Relaxed structures from a DFT study of the reaction O-H* + SiH3(NiPr2) → O-SiH3* + HNiPr2 (first ligand exchange) on Si(100)-(2×1), with one OH and one H on each dimer, and every OH on the same side of the row

They can include metastable forms, forms that only their symmetry keeps from distorting, and reference structures, such as a clean host or a free molecule. Many lattices were held, and may come from another functional. Learned potentials proposed many of the starting structures, and made any amorphous part.

A free molecule (6 C, 17 H, 1 N and 1 Si atoms), relaxed in r2SCAN+rVV10:
25
pbc="F F F"
Si -2.183 0.388 0.224
H -2.96 -0.405 -0.776
H -2.42 1.818 -0.085
H -2.742 0.058 1.559
C 1.124 -0.916 1.857
C -0.032 -1.168 0.891
C 0.312 -2.258 -0.125
N -0.497 0.074 0.257
C 0.461 0.776 -0.611
C -0.011 0.84 -2.063
C 0.784 2.167 -0.073
H 2.014 -0.558 1.33
H 0.845 -0.169 2.602
H 1.4 -1.839 2.374
H -0.878 -1.533 1.49
H 1.153 -1.959 -0.758
H -0.543 -2.469 -0.772
H 0.598 -3.184 0.383
H 1.388 0.192 -0.597
H -0.92 1.445 -2.151
H -0.23 -0.16 -2.447
H 0.75 1.298 -2.701
H 1.15 2.107 0.955
H 1.547 2.656 -0.687
H -0.108 2.799 -0.078

A slab (6 C, 41 H, 1 N, 4 O and 57 Si atoms), relaxed in r2SCAN+rVV10 with the first 32 atoms held:
109
Lattice="10.8715 0 0 0 10.8715 0 0 0 30" pbc="T T F"
H 0.806 0.806 6.006
H 6.239 0.804 6
H 1.912 1.912 6.006
H 7.35 1.914 6
H 3.524 3.524 6.006
H 8.957 3.522 6
H 4.63 4.63 6.006
H 10.068 4.632 6
H 0.804 6.239 6
H 6.242 6.242 6.006
H 7.348 7.348 6.006
H 1.914 7.35 6
H 3.522 8.957 6
H 8.959 8.959 6.006
H 4.632 10.068 6
H 10.066 10.066 6.006
Si 0 0 6.928
Si 5.436 0 6.928
Si 2.718 2.718 6.928
Si 8.154 2.718 6.928
Si 0 5.436 6.928
Si 5.436 5.436 6.928
Si 2.718 8.154 6.928
Si 8.154 8.154 6.928
Si 4.077 1.359 8.287
Si 9.513 1.359 8.287
Si 1.359 4.077 8.287
Si 6.795 4.077 8.287
Si 4.077 6.795 8.287
Si 9.513 6.795 8.287
Si 1.359 9.513 8.287
Si 6.795 9.513 8.287
Si 8.128 0.022 9.642
Si 5.447 2.693 9.643
Si 10.852 2.743 9.644
Si 8.185 5.419 9.641
Si 2.693 5.456 9.644
Si 0.018 8.122 9.64
Si 5.415 8.179 9.642
Si 2.744 10.86 9.642
Si 1.372 1.375 10.926
Si 4.057 4.064 10.928
Si 6.807 6.805 10.915
Si 9.504 9.499 10.911
Si 6.786 1.358 11.075
Si 9.523 4.088 11.08
Si 1.349 6.784 11.081
Si 4.081 9.523 11.075
Si 5.467 5.406 12.197
Si 0.03 10.837 12.193
Si 2.696 2.734 12.297
Si 8.149 8.161 12.265
Si 8.158 2.719 12.448
Si 2.715 8.156 12.447
Si 5.434 0.004 12.491
Si 0.008 5.428 12.513
Si 9.602 1.264 13.62
Si 4.16 6.705 13.624
Si 4.004 1.431 13.748
Si 6.735 4.135 13.715
Si 9.444 6.869 13.741
Si 1.295 9.571 13.716
Si 1.409 4.013 13.838
Si 6.858 9.458 13.77
Si 2.207 0.49 14.943
Si 4.944 3.229 14.942
Si 3.267 4.981 14.948
Si 7.634 5.944 14.924
Si 5.895 7.62 14.906
Si 10.368 8.67 14.939
Si 8.683 10.412 14.932
Si 0.437 2.15 14.968
H 2.563 0.089 16.339
H 5.338 2.876 16.34
H 7.95 5.592 16.341
H 10.744 8.317 16.343
O 10.567 2.293 16.439
O 5.245 7.885 16.43
O 8.311 0.087 16.457
O 2.964 5.574 16.478
H 8.896 0.81 16.735
H 3.529 6.325 16.711
H 5.777 8.405 17.041
H 10.42 5.223 17.236
H 0.103 2.648 17.278
H 2.408 2.516 17.415
H 1.723 4.717 18.203
C 2.665 2.838 18.429
H 3.679 3.243 18.398
H 8.656 3.993 18.398
H 10.616 0.724 18.544
Si 9.987 4.63 18.521
H 9.101 1.555 18.942
N 0.291 3.397 18.918
C 1.693 3.898 18.931
H 2.676 1.95 19.071
C 10.057 1.21 19.348
H 9.889 5.722 19.53
C 10.841 2.372 19.947
H 9.84 0.463 20.116
H 3.13 4.906 20.181
H 0.931 1.977 20.294
C 2.136 4.464 20.279
H 1.453 5.242 20.629
H 9.104 3.29 20.878
H 2.196 3.686 21.047
C 10.105 2.943 21.158
H 10.644 3.782 21.603
H 9.978 2.172 21.924

A slab (6 C, 41 H, 1 N, 4 O and 57 Si atoms), relaxed in r2SCAN+rVV10 with the first 32 atoms held:
109
Lattice="10.8715 0 0 0 10.8715 0 0 0 30" pbc="T T F"
H 0.806 0.806 6.006
H 6.239 0.804 6
H 1.912 1.912 6.006
H 7.35 1.914 6
H 3.524 3.524 6.006
H 8.957 3.522 6
H 4.63 4.63 6.006
H 10.068 4.632 6
H 0.804 6.239 6
H 6.242 6.242 6.006
H 7.348 7.348 6.006
H 1.914 7.35 6
H 3.522 8.957 6
H 8.959 8.959 6.006
H 4.632 10.068 6
H 10.066 10.066 6.006
Si 0 0 6.928
Si 5.436 0 6.928
Si 2.718 2.718 6.928
Si 8.154 2.718 6.928
Si 0 5.436 6.928
Si 5.436 5.436 6.928
Si 2.718 8.154 6.928
Si 8.154 8.154 6.928
Si 4.077 1.359 8.287
Si 9.513 1.359 8.287
Si 1.359 4.077 8.287
Si 6.795 4.077 8.287
Si 4.077 6.795 8.287
Si 9.513 6.795 8.287
Si 1.359 9.513 8.287
Si 6.795 9.513 8.287
Si 8.131 0.024 9.643
Si 5.457 2.695 9.64
Si 10.85 2.74 9.647
Si 8.183 5.408 9.639
Si 2.695 5.458 9.642
Si 0.02 8.132 9.641
Si 5.413 8.178 9.641
Si 2.732 10.858 9.646
Si 1.353 1.365 10.939
Si 4.074 4.073 10.917
Si 6.801 6.79 10.905
Si 9.513 9.514 10.919
Si 6.799 1.365 11.077
Si 9.515 4.073 11.086
Si 1.354 6.793 11.075
Si 4.073 9.519 11.071
Si 5.462 5.414 12.218
Si 8.165 8.136 12.225
Si 2.723 2.723 12.257
Si 10.865 10.865 12.254
Si 5.438 0.004 12.465
Si 8.16 2.711 12.487
Si 0.006 5.431 12.485
Si 2.715 8.156 12.461
Si 4.021 1.43 13.73
Si 6.735 4.143 13.732
Si 4.159 6.716 13.664
Si 9.446 6.861 13.727
Si 6.865 9.431 13.688
Si 1.29 9.572 13.729
Si 9.574 1.28 13.751
Si 1.436 4.016 13.756
Si 2.229 0.492 14.93
Si 0.521 2.194 14.95
Si 4.938 3.229 14.944
Si 3.247 4.965 14.942
Si 7.642 5.95 14.932
Si 5.921 7.648 14.905
Si 10.363 8.656 14.941
Si 8.624 10.344 14.95
H 2.582 0.137 16.341
H 5.306 2.866 16.348
H 8.661 2.859 16.25
H 7.986 5.617 16.346
H 10.727 8.284 16.343
O 5.36 8.026 16.435
O 0.176 2.549 16.526
O 2.859 5.495 16.476
O 8.026 10.629 16.478
H 3.39 6.246 16.77
H 5.898 8.663 16.92
H 8.383 0.506 16.975
Si 9.668 2.855 17.389
H 1.371 4.174 17.892
H 9.469 4.197 17.975
H 9.144 1.704 18.183
H 0.944 1.968 18.633
H 3.166 2.68 18.651
C 1.398 3.902 18.951
N 0.467 2.745 19.085
H 3.508 4.349 19.101
C 2.833 3.509 19.284
H 10.803 5.412 19.498
H 1.611 5.952 19.509
H 10.268 0.393 19.845
C 0.951 5.115 19.75
H 1.118 0.386 20.273
H 2.941 3.21 20.332
H 8.861 2.473 20.385
C 0.14 0.8 20.537
C 0.151 2.321 20.474
H 1.013 4.946 20.829
H 9.655 3.979 20.854
C 9.693 2.894 20.954
H 0.944 2.681 21.144
H 10.758 0.457 21.542
H 9.542 2.645 22.007

A slab (6 C, 41 H, 1 N, 4 O and 57 Si atoms), relaxed in r2SCAN+rVV10 with the first 32 atoms held:
109
Lattice="10.8715 0 0 0 10.8715 0 0 0 30" pbc="T T F"
H 0.806 0.806 6.005
H 6.239 0.804 6
H 1.912 1.912 6.005
H 7.35 1.914 6
H 3.524 3.524 6.005
H 8.957 3.522 6
H 4.63 4.63 6.005
H 10.068 4.632 6
H 0.804 6.239 6
H 6.242 6.242 6.005
H 7.348 7.348 6.005
H 1.914 7.35 6
H 3.522 8.957 6
H 8.959 8.959 6.005
H 4.632 10.068 6
H 10.066 10.066 6.005
Si 0 0 6.928
Si 5.436 0 6.928
Si 2.718 2.718 6.928
Si 8.154 2.718 6.928
Si 0 5.436 6.928
Si 5.436 5.436 6.928
Si 2.718 8.154 6.928
Si 8.154 8.154 6.928
Si 4.077 1.359 8.287
Si 9.513 1.359 8.287
Si 1.359 4.077 8.287
Si 6.795 4.077 8.287
Si 4.077 6.795 8.287
Si 9.513 6.795 8.287
Si 1.359 9.513 8.287
Si 6.795 9.513 8.287
Si 8.129 0.02 9.641
Si 5.449 2.692 9.643
Si 10.851 2.743 9.643
Si 8.184 5.418 9.641
Si 2.694 5.456 9.643
Si 0.018 8.122 9.64
Si 5.415 8.178 9.642
Si 2.745 10.859 9.642
Si 1.369 1.373 10.923
Si 4.06 4.064 10.926
Si 6.808 6.804 10.915
Si 9.502 9.497 10.913
Si 6.788 1.355 11.075
Si 9.522 4.085 11.079
Si 1.352 6.786 11.079
Si 4.083 9.522 11.074
Si 5.468 5.406 12.198
Si 0.027 10.838 12.194
Si 2.7 2.73 12.287
Si 8.149 8.157 12.268
Si 8.16 2.714 12.449
Si 2.72 8.155 12.448
Si 5.438 -0.001 12.493
Si 0.01 5.427 12.506
Si 9.604 1.264 13.629
Si 4.166 6.707 13.63
Si 4.005 1.427 13.743
Si 6.735 4.132 13.712
Si 9.448 6.864 13.74
Si 1.297 9.572 13.71
Si 1.414 4.01 13.821
Si 6.862 9.453 13.778
Si 2.207 0.49 14.938
Si 4.941 3.227 14.936
Si 3.266 4.977 14.94
Si 7.644 5.93 14.927
Si 5.905 7.613 14.918
Si 10.376 8.666 14.936
Si 8.689 10.407 14.94
Si 0.443 2.159 14.965
H 2.57 0.076 16.328
H 5.322 2.877 16.338
H 7.97 5.554 16.338
H 10.76 8.318 16.337
O 10.591 2.354 16.434
O 5.26 7.874 16.444
O 8.316 0.061 16.473
O 2.953 5.554 16.473
H 3.519 6.298 16.723
H 8.887 0.787 16.767
H 0.158 5.202 16.972
H 5.793 8.395 17.055
H 0.166 2.717 17.258
H 2.499 2.023 17.761
H 9.838 6.196 17.818
C 10.687 5.523 17.96
H 2.005 4.43 18.202
H 9.398 3.877 18.303
H 0.62 6.101 18.424
H 3.787 2.88 18.616
C 2.759 2.519 18.7
C 10.246 4.347 18.818
N 0.414 3.273 18.882
H 0.548 0.621 18.991
C 1.835 3.694 18.991
H 9.303 1.708 19.418
H 2.739 1.766 19.497
Si 10.766 1.782 19.636
H 8.871 5.475 20.037
C 9.733 4.816 20.181
C 2.198 4.332 20.331
H 3.271 4.541 20.36
H 1.675 5.276 20.489
H 10.489 5.371 20.739
H 9.404 3.975 20.799
H 0.164 1.705 21.098
H 1.96 3.665 21.165

A slab (6 C, 41 H, 1 N, 4 O and 57 Si atoms), relaxed in r2SCAN+rVV10 with the first 32 atoms held:
109
Lattice="10.8715 0 0 0 10.8715 0 0 0 30" pbc="T T F"
H 0.806 0.806 6.005
H 6.239 0.804 6
H 1.912 1.912 6.005
H 7.35 1.914 6
H 3.524 3.524 6.005
H 8.957 3.522 6
H 4.63 4.63 6.005
H 10.068 4.632 6
H 0.804 6.239 6
H 6.242 6.242 6.005
H 7.348 7.348 6.005
H 1.914 7.35 6
H 3.522 8.957 6
H 8.959 8.959 6.005
H 4.632 10.068 6
H 10.066 10.066 6.005
Si 0 0 6.928
Si 5.436 0 6.928
Si 2.718 2.718 6.928
Si 8.154 2.718 6.928
Si 0 5.436 6.928
Si 5.436 5.436 6.928
Si 2.718 8.154 6.928
Si 8.154 8.154 6.928
Si 4.077 1.359 8.287
Si 9.513 1.359 8.287
Si 1.359 4.077 8.287
Si 6.795 4.077 8.287
Si 4.077 6.795 8.287
Si 9.513 6.795 8.287
Si 1.359 9.513 8.287
Si 6.795 9.513 8.287
Si 8.128 0.021 9.641
Si 5.446 2.693 9.643
Si 10.852 2.743 9.643
Si 8.185 5.419 9.641
Si 2.693 5.456 9.644
Si 0.017 8.121 9.639
Si 5.416 8.178 9.642
Si 2.745 10.86 9.642
Si 1.373 1.377 10.923
Si 4.056 4.064 10.928
Si 6.808 6.805 10.916
Si 9.502 9.497 10.91
Si 6.785 1.356 11.073
Si 9.524 4.087 11.08
Si 1.349 6.784 11.081
Si 4.083 9.522 11.074
Si 5.468 5.404 12.195
Si 0.031 10.836 12.185
Si 2.694 2.736 12.298
Si 8.149 8.161 12.27
Si 8.158 2.717 12.444
Si 2.717 8.154 12.445
Si 5.435 0.003 12.492
Si 0.01 5.426 12.514
Si 9.603 1.261 13.611
Si 4.161 6.703 13.623
Si 4.002 1.429 13.745
Si 6.735 4.132 13.711
Si 9.445 6.866 13.743
Si 1.298 9.575 13.708
Si 1.41 4.013 13.844
Si 6.859 9.46 13.777
Si 2.204 0.492 14.94
Si 4.947 3.222 14.94
Si 7.634 5.939 14.923
Si 5.895 7.618 14.906
Si 10.373 8.672 14.93
Si 8.69 10.413 14.933
Si 0.427 2.15 14.966
Si 3.278 4.976 14.952
H 2.574 0.076 16.326
H 5.338 2.873 16.339
H 7.94 5.579 16.341
H 10.758 8.334 16.335
O 10.531 2.299 16.425
O 5.243 7.878 16.431
O 8.349 0.093 16.466
O 3.003 5.566 16.487
H 8.936 0.825 16.717
H 3.562 6.326 16.706
H 0.654 5.224 17.014
H 5.772 8.397 17.045
H 0.044 2.728 17.242
H 9.831 4.855 17.401
H 2.726 2.973 17.573
C 10.746 5.316 17.776
H 10.557 6.383 17.927
H 8.743 2.792 18.144
H 1.78 1.001 18.63
Si 2.042 2.451 18.78
N 0.463 3.186 18.909
H 2.423 5.195 18.907
C 0.324 4.664 19.078
C 8.879 2.779 19.227
H 10.451 1.348 19.261
H 8.174 2.058 19.65
C 10.3 2.376 19.612
H 8.611 3.764 19.619
C 1.594 5.317 19.611
H 1.433 6.392 19.732
H 10.413 4.82 19.828
H 2.945 2.64 19.947
H 1.883 4.902 20.58
C 10.487 2.392 21.127
H 0.607 2.025 21.406
H 10.375 3.404 21.528
H 9.741 1.758 21.616

A slab (6 C, 41 H, 1 N, 4 O and 57 Si atoms), relaxed in r2SCAN+rVV10 with the first 32 atoms held:
109
Lattice="10.8715 0 0 0 10.8715 0 0 0 30" pbc="T T F"
H 0.806 0.806 6.006
H 6.239 0.804 6
H 1.912 1.912 6.006
H 7.35 1.914 6
H 3.524 3.524 6.006
H 8.957 3.522 6
H 4.63 4.63 6.006
H 10.068 4.632 6
H 0.804 6.239 6
H 6.242 6.242 6.006
H 7.348 7.348 6.006
H 1.914 7.35 6
H 3.522 8.957 6
H 8.959 8.959 6.006
H 4.632 10.068 6
H 10.066 10.066 6.006
Si 0 0 6.928
Si 5.436 0 6.928
Si 2.718 2.718 6.928
Si 8.154 2.718 6.928
Si 0 5.436 6.928
Si 5.436 5.436 6.928
Si 2.718 8.154 6.928
Si 8.154 8.154 6.928
Si 4.077 1.359 8.287
Si 9.513 1.359 8.287
Si 1.359 4.077 8.287
Si 6.795 4.077 8.287
Si 4.077 6.795 8.287
Si 9.513 6.795 8.287
Si 1.359 9.513 8.287
Si 6.795 9.513 8.287
Si 8.129 0.021 9.642
Si 5.447 2.693 9.643
Si 10.852 2.743 9.643
Si 8.185 5.419 9.642
Si 2.692 5.456 9.644
Si 0.018 8.122 9.64
Si 5.415 8.179 9.641
Si 2.744 10.861 9.643
Si 1.371 1.376 10.926
Si 4.056 4.064 10.927
Si 6.808 6.806 10.915
Si 9.503 9.499 10.912
Si 6.788 1.358 11.073
Si 9.527 4.088 11.081
Si 1.349 6.784 11.081
Si 4.082 9.522 11.074
Si 5.464 5.408 12.193
Si 0.028 10.84 12.192
Si 2.696 2.735 12.298
Si 8.151 8.159 12.268
Si 8.162 2.717 12.445
Si 2.716 8.154 12.446
Si 5.437 0.003 12.489
Si 0.011 5.427 12.517
Si 9.602 1.265 13.625
Si 4.159 6.704 13.627
Si 4.006 1.428 13.745
Si 6.736 4.136 13.702
Si 9.446 6.867 13.746
Si 1.298 9.574 13.709
Si 1.413 4.011 13.845
Si 6.86 9.459 13.771
Si 2.21 0.488 14.941
Si 4.953 3.224 14.933
Si 7.629 5.94 14.92
Si 5.896 7.622 14.904
Si 10.373 8.674 14.934
Si 8.685 10.411 14.936
Si 0.439 2.146 14.973
Si 3.277 4.976 14.956
H 2.567 0.081 16.334
H 5.36 2.872 16.327
H 7.929 5.576 16.336
H 10.759 8.336 16.337
O 10.583 2.297 16.448
O 5.253 7.885 16.432
O 8.312 0.067 16.468
O 3.001 5.556 16.497
H 3.57 6.308 16.722
H 8.906 0.77 16.772
H 10.278 4.869 16.783
H 5.769 8.439 17.027
H 2.517 2.831 17.207
H 0.134 2.706 17.261
H 0.82 5.647 17.509
C 10.645 5.389 17.675
H 10.081 6.321 17.772
H 8.636 3.559 18.148
C 2.768 2.761 18.27
H 3.807 3.079 18.381
H 2.698 1.712 18.569
H 1.98 4.67 18.712
N 0.417 3.309 18.889
C 10.42 4.524 18.912
C 8.943 4.161 19.008
H 8.349 5.078 19.002
H 9.525 1.33 19.065
C 1.858 3.655 19.098
H 0.929 0.873 19.689
Si 10.719 1.88 19.738
H 10.687 5.113 19.806
H 8.698 3.619 19.926
C 2.26 3.66 20.571
H 3.267 4.071 20.685
H 2.27 2.648 20.988
H 10.376 2.131 21.164
H 1.578 4.27 21.17

A slab (26 H, 4 O and 57 Si atoms), relaxed in r2SCAN+rVV10 with the first 32 atoms held:
87
Lattice="10.8715 0 0 0 10.8715 0 0 0 30" pbc="T T F"
H 0.806 0.806 6.005
H 6.239 0.804 6
H 1.912 1.912 6.005
H 7.35 1.914 6
H 3.524 3.524 6.005
H 8.957 3.522 6
H 4.63 4.63 6.005
H 10.068 4.632 6
H 0.804 6.239 6
H 6.242 6.242 6.005
H 7.348 7.348 6.005
H 1.914 7.35 6
H 3.522 8.957 6
H 8.959 8.959 6.005
H 4.632 10.068 6
H 10.066 10.066 6.005
Si 0 0 6.928
Si 5.436 0 6.928
Si 2.718 2.718 6.928
Si 8.154 2.718 6.928
Si 0 5.436 6.928
Si 5.436 5.436 6.928
Si 2.718 8.154 6.928
Si 8.154 8.154 6.928
Si 4.077 1.359 8.287
Si 9.513 1.359 8.287
Si 1.359 4.077 8.287
Si 6.795 4.077 8.287
Si 4.077 6.795 8.287
Si 9.513 6.795 8.287
Si 1.359 9.513 8.287
Si 6.795 9.513 8.287
Si 8.131 0.023 9.642
Si 5.458 2.697 9.641
Si 10.85 2.74 9.643
Si 8.178 5.41 9.64
Si 2.695 5.458 9.642
Si 0.022 8.133 9.641
Si 5.414 8.176 9.641
Si 2.737 10.851 9.642
Si 1.357 1.36 10.925
Si 4.077 4.076 10.919
Si 6.797 6.792 10.913
Si 9.515 9.516 10.919
Si 6.797 1.363 11.077
Si 9.512 4.073 11.08
Si 1.356 6.794 11.075
Si 4.074 9.513 11.074
Si 2.73 2.709 12.241
Si 5.45 5.425 12.234
Si 8.169 8.138 12.226
Si 0.004 10.867 12.247
Si 8.159 2.712 12.483
Si 0.003 5.428 12.475
Si 2.717 8.151 12.47
Si 5.438 10.87 12.466
Si 9.586 1.284 13.74
Si 4.017 1.422 13.727
Si 1.438 4.004 13.72
Si 6.733 4.143 13.729
Si 4.153 6.723 13.705
Si 9.449 6.858 13.724
Si 6.875 9.437 13.691
Si 1.292 9.575 13.727
Si 2.228 0.49 14.939
Si 0.528 2.202 14.947
Si 4.937 3.219 14.936
Si 3.235 4.942 14.934
Si 7.642 5.95 14.93
Si 5.938 7.667 14.92
Si 10.369 8.651 14.937
Si 8.649 10.356 14.942
H 2.587 0.13 16.344
H 5.297 2.861 16.342
H 7.992 5.615 16.342
H 10.734 8.282 16.337
O 0.164 2.633 16.502
H 8.491 2.916 16.543
O 2.874 5.493 16.467
O 5.555 8.208 16.451
O 8.211 10.824 16.476
H 4.922 7.67 16.94
H 7.553 10.271 16.911
H 2.321 4.917 17.005
Si 9.697 2.942 17.406
H 9.855 4.294 17.996
H 9.583 1.945 18.492

A slab (26 H, 4 O and 57 Si atoms), relaxed in r2SCAN+rVV10 with the first 32 atoms held:
87
Lattice="10.8715 0 0 0 10.8715 0 0 0 30" pbc="T T F"
H 0.806 0.806 6.005
H 6.239 0.804 6
H 1.912 1.912 6.005
H 7.35 1.914 6
H 3.524 3.524 6.005
H 8.957 3.522 6
H 4.63 4.63 6.005
H 10.068 4.632 6
H 0.804 6.239 6
H 6.242 6.242 6.005
H 7.348 7.348 6.005
H 1.914 7.35 6
H 3.522 8.957 6
H 8.959 8.959 6.005
H 4.632 10.068 6
H 10.066 10.066 6.005
Si 0 0 6.928
Si 5.436 0 6.928
Si 2.718 2.718 6.928
Si 8.154 2.718 6.928
Si 0 5.436 6.928
Si 5.436 5.436 6.928
Si 2.718 8.154 6.928
Si 8.154 8.154 6.928
Si 4.077 1.359 8.287
Si 9.513 1.359 8.287
Si 1.359 4.077 8.287
Si 6.795 4.077 8.287
Si 4.077 6.795 8.287
Si 9.513 6.795 8.287
Si 1.359 9.513 8.287
Si 6.795 9.513 8.287
Si 8.131 0.023 9.641
Si 5.457 2.698 9.642
Si 10.849 2.74 9.644
Si 8.178 5.409 9.64
Si 2.695 5.458 9.641
Si 0.022 8.133 9.64
Si 5.413 8.177 9.641
Si 2.735 10.853 9.643
Si 1.355 1.362 10.928
Si 4.075 4.078 10.92
Si 6.796 6.791 10.911
Si 9.515 9.516 10.917
Si 6.798 1.363 11.076
Si 9.512 4.073 11.082
Si 1.358 6.794 11.075
Si 4.073 9.514 11.074
Si 2.726 2.714 12.244
Si 5.446 5.43 12.233
Si 8.17 8.137 12.222
Si 0 10.867 12.248
Si 5.438 0.001 12.464
Si 8.159 2.711 12.485
Si 0.006 5.43 12.475
Si 2.719 8.15 12.47
Si 9.582 1.28 13.747
Si 4.017 1.426 13.726
Si 1.434 4.005 13.73
Si 6.728 4.143 13.724
Si 4.151 6.722 13.71
Si 9.45 6.859 13.723
Si 6.877 9.437 13.683
Si 1.291 9.572 13.724
Si 2.232 0.484 14.934
Si 0.53 2.189 14.949
Si 4.941 3.22 14.944
Si 3.238 4.931 14.948
Si 7.641 5.948 14.923
Si 5.945 7.67 14.916
Si 10.364 8.655 14.937
Si 8.637 10.358 14.952
H 2.591 0.124 16.338
H 5.31 2.856 16.344
H 7.987 5.605 16.334
H 10.735 8.276 16.336
O 5.595 8.23 16.448
O 0.173 2.57 16.513
O 2.903 5.352 16.526
O 8.168 10.809 16.478
H 1.991 5.607 16.713
H 10.864 5.1 16.798
H 7.479 10.264 16.875
H 5.055 7.651 16.998
Si 10.578 3.799 17.478
H 9.126 3.727 17.75
H 0.47 3.748 18.743

A slab (26 H, 4 O and 57 Si atoms), relaxed in r2SCAN+rVV10 with the first 32 atoms held:
87
Lattice="10.8715 0 0 0 10.8715 0 0 0 30" pbc="T T F"
H 0.806 0.806 6.005
H 6.239 0.804 6
H 1.912 1.912 6.005
H 7.35 1.914 6
H 3.524 3.524 6.005
H 8.957 3.522 6
H 4.63 4.63 6.005
H 10.068 4.632 6
H 0.804 6.239 6
H 6.242 6.242 6.005
H 7.348 7.348 6.005
H 1.914 7.35 6
H 3.522 8.957 6
H 8.959 8.959 6.005
H 4.632 10.068 6
H 10.066 10.066 6.005
Si 0 0 6.928
Si 5.436 0 6.928
Si 2.718 2.718 6.928
Si 8.154 2.718 6.928
Si 0 5.436 6.928
Si 5.436 5.436 6.928
Si 2.718 8.154 6.928
Si 8.154 8.154 6.928
Si 4.077 1.359 8.287
Si 9.513 1.359 8.287
Si 1.359 4.077 8.287
Si 6.795 4.077 8.287
Si 4.077 6.795 8.287
Si 9.513 6.795 8.287
Si 1.359 9.513 8.287
Si 6.795 9.513 8.287
Si 8.131 0.023 9.641
Si 5.457 2.695 9.64
Si 10.85 2.74 9.644
Si 8.18 5.412 9.64
Si 2.694 5.458 9.641
Si 0.02 8.132 9.642
Si 5.413 8.177 9.641
Si 2.737 10.854 9.644
Si 1.358 1.364 10.929
Si 4.073 4.073 10.916
Si 6.799 6.794 10.911
Si 9.51 9.514 10.92
Si 6.796 1.361 11.075
Si 9.516 4.076 11.081
Si 1.356 6.794 11.076
Si 4.074 9.517 11.074
Si 5.453 5.419 12.22
Si 8.159 8.144 12.235
Si 0.004 10.863 12.243
Si 2.722 2.719 12.251
Si 5.439 0 12.47
Si 8.16 2.711 12.476
Si 0.008 5.43 12.482
Si 2.717 8.153 12.466
Si 9.584 1.282 13.729
Si 4.016 1.427 13.726
Si 1.436 4.009 13.748
Si 6.731 4.14 13.721
Si 4.153 6.712 13.68
Si 9.447 6.861 13.723
Si 6.865 9.439 13.713
Si 1.291 9.575 13.728
Si 2.23 0.489 14.937
Si 4.935 3.227 14.936
Si 7.643 5.946 14.922
Si 5.92 7.641 14.915
Si 10.371 8.648 14.944
Si 8.659 10.349 14.948
Si 0.522 2.193 14.95
Si 3.231 4.955 14.952
H 2.59 0.127 16.341
H 5.317 2.857 16.335
H 7.989 5.6 16.333
H 10.733 8.282 16.346
O 5.356 7.984 16.449
O 0.133 2.564 16.509
O 2.788 5.431 16.477
O 8.248 10.679 16.531
H 7.908 0.693 16.703
H 8.465 2.732 16.719
H 3.342 6.115 16.871
H 5.94 8.508 17.008
Si 9.741 2.945 17.467
H 9.813 4.367 17.869
H 9.74 2.074 18.662

A slab (26 H, 4 O and 57 Si atoms), relaxed in r2SCAN+rVV10 with the first 32 atoms held:
87
Lattice="10.8715 0 0 0 10.8715 0 0 0 30" pbc="T T F"
H 0.806 0.806 6.006
H 6.239 0.804 6
H 1.912 1.912 6.006
H 7.35 1.914 6
H 3.524 3.524 6.006
H 8.957 3.522 6
H 4.63 4.63 6.006
H 10.068 4.632 6
H 0.804 6.239 6
H 6.242 6.242 6.006
H 7.348 7.348 6.006
H 1.914 7.35 6
H 3.522 8.957 6
H 8.959 8.959 6.006
H 4.632 10.068 6
H 10.066 10.066 6.006
Si 0 0 6.928
Si 5.436 0 6.928
Si 2.718 2.718 6.928
Si 8.154 2.718 6.928
Si 0 5.436 6.928
Si 5.436 5.436 6.928
Si 2.718 8.154 6.928
Si 8.154 8.154 6.928
Si 4.077 1.359 8.287
Si 9.513 1.359 8.287
Si 1.359 4.077 8.287
Si 6.795 4.077 8.287
Si 4.077 6.795 8.287
Si 9.513 6.795 8.287
Si 1.359 9.513 8.287
Si 6.795 9.513 8.287
Si 8.131 0.023 9.643
Si 5.456 2.696 9.642
Si 10.85 2.741 9.644
Si 8.179 5.413 9.642
Si 2.694 5.458 9.642
Si 0.02 8.131 9.642
Si 5.414 8.177 9.642
Si 2.738 10.853 9.644
Si 1.358 1.362 10.926
Si 4.072 4.074 10.92
Si 6.798 6.795 10.916
Si 9.51 9.511 10.921
Si 6.796 1.362 11.077
Si 9.515 4.077 11.081
Si 1.356 6.793 11.078
Si 4.077 9.516 11.075
Si 5.45 5.422 12.226
Si 8.163 8.141 12.241
Si 0.008 10.859 12.239
Si 2.721 2.714 12.252
Si 5.439 0.001 12.473
Si 8.16 2.714 12.477
Si 0.006 5.429 12.483
Si 2.72 8.152 12.467
Si 9.586 1.278 13.72
Si 4.015 1.426 13.731
Si 1.431 4.005 13.745
Si 6.73 4.141 13.723
Si 4.151 6.715 13.693
Si 9.449 6.856 13.733
Si 6.864 9.436 13.715
Si 1.295 9.573 13.726
Si 2.227 0.488 14.94
Si 4.938 3.223 14.939
Si 3.232 4.942 14.946
Si 7.64 5.944 14.931
Si 5.921 7.645 14.927
Si 10.373 8.653 14.938
Si 8.65 10.355 14.938
Si 0.513 2.187 14.95
H 2.585 0.122 16.343
H 5.309 2.861 16.34
H 7.973 5.589 16.343
H 10.736 8.296 16.343
O 0.081 2.542 16.507
O 2.765 5.383 16.479
O 5.376 8.01 16.46
O 8.109 10.722 16.473
H 10.676 5.089 16.554
H 3.334 6.024 16.921
H 8.689 0.408 17.003
H 5.92 8.623 16.967
Si 10.64 3.879 17.413
H 9.282 3.724 17.991
H 0.756 3.988 18.507
